Relaxed surfaces of Zn2CdMgTe4 (I-4)

Miller indices refer to the conventional cell with roughly a = 6.3 Å, c = 12.5 Å. A slab's termination, or an adsorbate's site, needn't be the most stable one. Unless it was free, the lattice is the bulk crystal's, which may come from another functional.

A (105) slab (5 Cd, 5 Mg, 20 Te and 10 Zn atoms), relaxed in r2SCAN+rVV10 with the first 16 atoms held:
40
Lattice="6.3081 0 0 -3.1541 16.9515 0 0 0 27.3705" pbc="T T F"
Te -1.595 10.319 11.494
Zn 3.154 5.214 11.817
Te 4.594 0.219 12.097
Zn 0 12.223 12.395
Te 1.595 7.131 12.751
Cd 0 2.28 12.974
Te -1.44 14.271 13.24
Mg 3.154 9.289 13.552
Te 4.713 4.451 13.807
Zn 0 16.297 14.13
Te 1.44 11.302 14.41
Zn 0 6.354 14.709
Te 1.595 1.262 15.064
Cd 3.154 13.363 15.287
Te -1.44 8.402 15.554
Mg 3.154 3.42 15.866
Te 4.38 2.016 7.948
Zn 6.188 0.492 8.576
Te -1.482 15.887 9.134
Mg -0.656 3.864 9.541
Te 4.214 6.169 9.536
Zn 3.057 1 10.098
Te 1.161 13.279 10.167
Zn 2.878 11.646 10.579
Te 1.65 3.175 10.849
Cd -0.437 7.677 11.027
Mg 3.115 15.104 11.26
Te 1.461 15.476 16.117
Zn -0.022 10.42 16.583
Te 1.335 5.355 16.71
Zn 6.224 0.441 17.072
Cd 2.638 7.73 17.127
Te -1.63 12.317 17.348
Te 5.026 2.714 17.81
Mg -0.129 14.461 18.381
Cd 3.099 1.076 18.644
Te 1.354 9.612 18.623
Zn 2.518 11.924 18.842
Te -2.047 16.364 19.187
Te 1.673 13.781 20.244
